Relaxed surfaces of PbZnF6 (R-3)

Miller indices refer to the conventional cell with roughly a = 5.2 Å, c = 14.2 Å. A slab's termination, or an adsorbate's site, needn't be the most stable one. Unless it was free, the lattice is the bulk crystal's, which may come from another functional.

A (01-12) slab (12 F, 2 Pb and 2 Zn atoms), relaxed in r2SCAN:
16
Lattice="5.1696 0 0 0 5.6304 0 0 0 22.0858" pbc="T T F"
F 0.642 0.77 7.056
F 4.017 2.672 8.546
F 3.394 5.36 8.594
Pb 5.114 0.906 8.903
Zn 2.601 3.747 9.398
F 1.563 2.089 9.568
F 0.919 4.772 9.555
F 4.429 1.091 10.87
F 3.326 3.934 11.215
F 1.666 0.253 12.531
F 1.022 2.937 12.517
Zn 5.154 1.278 12.687
Pb 2.641 4.12 13.183
F 3.737 2.353 13.54
F 4.36 5.295 13.492
F 1.943 4.255 15.03

A (01-12) slab with CO added as an adsorbate (1 C, 12 F, 1 O, 2 Pb and 2 Zn atoms), relaxed in r2SCAN with the first 9 atoms held:
18
Lattice="5.1696 0 0 0 5.6304 0 0 0 22.0858" pbc="T T F"
F 0.642 0.77 5.806
F 4.017 2.672 7.296
F 3.394 5.36 7.344
Pb 5.114 0.906 7.653
Zn 2.601 3.747 8.148
F 1.563 2.089 8.318
F 0.919 4.772 8.305
F 4.429 1.091 9.62
F 3.326 3.934 9.965
F 1.545 0.276 11.139
F 0.835 3.037 11.133
Zn 5.052 1.331 11.521
Pb 2.465 4.158 11.835
F 3.48 2.367 12.276
F 4.169 5.307 12.261
C 0.567 1.465 13.736
F 1.698 4.312 13.68
O 0.706 1.477 14.847
